Relaxed structures from a DFT study of these cases:
- bulk tetragonal (P4mm) BaTiO3; stress-free
- bulk fcc Rh; stress-free
- a shorted capacitor of tetragonal (P4mm) BaTiO3 (001) between Rh(001) electrodes; 17 cation planes thick, ending in TiO2, fcc Rh strained to fit the film, abrupt single-domain model

They can include metastable forms, forms that only their symmetry keeps from distorting, and reference structures, such as a clean host or a free molecule. Many lattices were held, and may come from another functional. Learned potentials proposed many of the starting structures, and made any amorphous part.

A periodic stack of film and electrode (8 Ba, 26 O, 10 Rh and 9 Ti atoms), relaxed in r2SCAN+rVV10 with its third lattice vector free:
53
Lattice="3.9652 0 0 0 3.9652 0 0 0 43.4871" pbc="T T T"
O 1.983 0 1.956
O 0 1.983 1.956
Ti 1.983 1.983 2.06
O 1.983 1.983 3.933
Ba 0 0 4.023
O 1.983 0 5.997
O 0 1.983 5.997
Ti 1.983 1.983 6.103
O 1.983 1.983 7.973
Ba 0 0 8.06
O 1.983 0 10.034
O 0 1.983 10.034
Ti 1.983 1.983 10.14
O 1.983 1.983 12.01
Ba 0 0 12.097
O 1.983 0 14.072
O 0 1.983 14.072
Ti 1.983 1.983 14.179
O 1.983 1.983 16.047
Ba 0 0 16.132
O 1.983 0 18.102
O 0 1.983 18.102
Ti 1.983 1.983 18.207
O 1.983 1.983 20.077
Ba 0 0 20.162
O 1.983 0 22.132
O 0 1.983 22.132
Ti 1.983 1.983 22.233
O 1.983 1.983 24.11
Ba 0 0 24.186
O 1.983 0 26.156
O 0 1.983 26.156
Ti 1.983 1.983 26.246
O 1.983 1.983 28.137
Ba 0 0 28.195
O 1.983 0 30.111
O 0 1.983 30.111
Ti 1.983 1.983 30.213
Rh 1.983 0 32.152
Rh 0 1.983 32.152
Rh 0 0 33.94
Rh 1.983 1.983 33.99
Rh 1.983 0 35.784
Rh 0 1.983 35.784
Rh 0 0 37.636
Rh 1.983 1.983 37.591
Rh 1.983 0 39.402
Rh 0 1.983 39.402
O 1.983 0 41.44
O 0 1.983 41.44
Ti 1.983 1.983 41.491
O 1.983 1.983 43.387
Ba 0 0 43.481
